Relaxed structures: Ba0.5Pb0.5ZrO3/Ba0.5Pb0.5SnO3 on BaSnO3(001)

Each layer is strained to the substrate's lattice, and an alloy is one ordered cell. In a superlattice, the layers' middles were held while the interfaces relaxed.

Bulk Ba0.5Pb0.5ZrO3, strained in its (001) plane, started from a⁻a⁻c⁻ tilts (Ba0.5Pb0.5ZrO3), relaxed in r2SCAN:
{"group": "P2/c", "cell": {"a": 5.842, "b": 5.842, "c": 8.445, "beta": 90.23}, "sites": [["Ba", "2e", 0, 0.4979, 0.75], ["O", "2e", 0, 0.0192, 0.25], ["O", "2f", 0.5, 0.4609, 0.25], ["O", "4g", 0.2121, 0.2885, 0.5082], ["O", "4g", 0.2889, 0.2116, 0.989], ["Pb", "2f", 0.5, 0.0249, 0.25], ["Zr", "2a", 0, 0, 0], ["Zr", "2b", 0.5, 0.5, 0]]}

A superlattice of the two layers (12 Ba, 72 O, 12 Pb, 11 Sn and 13 Zr atoms), relaxed in r2SCAN:
120
Lattice="5.842 0 0 0 5.842 0 0 0 49.9289" pbc="T T T"
O 4.371 4.415 0.117
O 0.113 0.252 2.045
Ba 2.945 5.82 2.023
Pb 0.117 2.749 2.103
O 2.732 2.812 2.066
O 4.515 4.251 3.931
O 4.269 1.347 4.086
Sn 2.918 2.925 4.094
O 1.584 4.511 4.089
Sn 5.841 5.838 4.088
O 1.319 1.599 4.248
Ba 2.89 0.033 6.142
O 3.156 3.039 6.138
Pb 5.701 3.061 6.143
O 5.723 5.607 6.139
O 1.381 1.54 8.016
Sn 0 0 8.185
O 4.306 1.384 8.186
Sn 2.921 2.921 8.185
O 1.536 4.458 8.184
O 4.461 4.302 8.354
O 0.122 0.239 10.232
Pb 0.136 2.783 10.232
O 2.681 2.8 10.232
Ba 2.948 5.815 10.232
O 4.461 4.302 12.109
Sn 0 0 12.278
O 4.306 1.384 12.277
Sn 2.921 2.921 12.278
O 1.536 4.458 12.279
O 1.381 1.54 12.447
Ba 2.894 0.027 14.324
O 3.161 3.042 14.324
Pb 5.706 3.059 14.324
O 5.72 5.603 14.324
O 1.355 1.566 16.226
O 4.286 1.365 16.367
Sn 2.927 2.925 16.37
O 1.556 4.477 16.366
Sn 5.838 5.836 16.37
O 4.473 4.29 16.528
O 0.114 0.234 18.415
Pb 0.174 2.746 18.414
O 2.687 2.808 18.415
Ba 2.94 5.823 18.416
O 4.374 1.462 20.442
O 1.46 4.39 20.443
O 4.321 4.443 20.36
Sn 2.959 2.93 20.463
Sn 5.834 5.804 20.463
O 1.411 1.51 20.596
O 5.806 0.085 22.511
Pb 0.24 2.679 22.464
O 2.838 2.956 22.512
Ba 2.947 5.816 22.504
O 1.215 1.705 24.501
O 4.176 1.286 24.626
Zr 2.967 2.909 24.624
O 1.636 4.588 24.625
Zr 0.012 5.795 24.624
O 4.473 4.29 24.774
O 0.13 0.259 26.723
Pb 0.22 2.7 26.688
O 2.661 2.791 26.723
Ba 2.98 5.784 26.742
O 4.509 4.255 28.633
O 4.21 1.297 28.848
Zr 2.931 2.924 28.847
O 1.625 4.553 28.848
Zr 5.839 5.832 28.847
O 1.293 1.628 29.048
Ba 2.874 0.047 30.944
O 3.173 3.055 30.949
Pb 5.708 3.054 30.94
O 5.708 5.59 30.95
O 1.294 1.627 32.818
Zr 0 0 33.055
O 4.202 1.281 33.055
Zr 2.921 2.921 33.055
O 1.64 4.561 33.055
O 4.548 4.215 33.293
O 0.142 0.262 35.165
Pb 0.145 2.776 35.165
O 2.659 2.779 35.165
Ba 2.972 5.791 35.165
O 4.548 4.215 37.036
Zr 0 0 37.274
O 4.202 1.281 37.274
Zr 2.921 2.921 37.274
O 1.64 4.561 37.274
O 1.294 1.627 37.511
Ba 2.87 0.051 39.383
O 3.183 3.063 39.383
Pb 5.697 3.066 39.383
O 5.7 5.58 39.383
O 1.304 1.617 41.26
O 4.211 1.287 41.487
Zr 2.925 2.92 41.488
O 1.634 4.553 41.488
Zr 0.001 5.839 41.49
O 4.538 4.225 41.723
O 0.136 0.254 43.607
Pb 0.162 2.761 43.619
O 2.668 2.784 43.6
Ba 2.979 5.785 43.591
O 4.583 4.184 45.516
Zr 0.011 -0.001 45.712
O 4.177 1.25 45.711
Zr 2.925 2.913 45.704
O 1.672 4.588 45.707
O 1.256 1.667 45.913
Ba 2.894 0.025 47.831
O 3.147 3.036 47.803
Pb 5.693 3.07 47.83
O 5.729 5.603 47.815
O 1.473 1.428 49.745
O 4.404 1.459 49.886
Zr 2.919 2.924 49.895
O 1.449 4.391 49.894
Sn -0.001 5.839 49.887
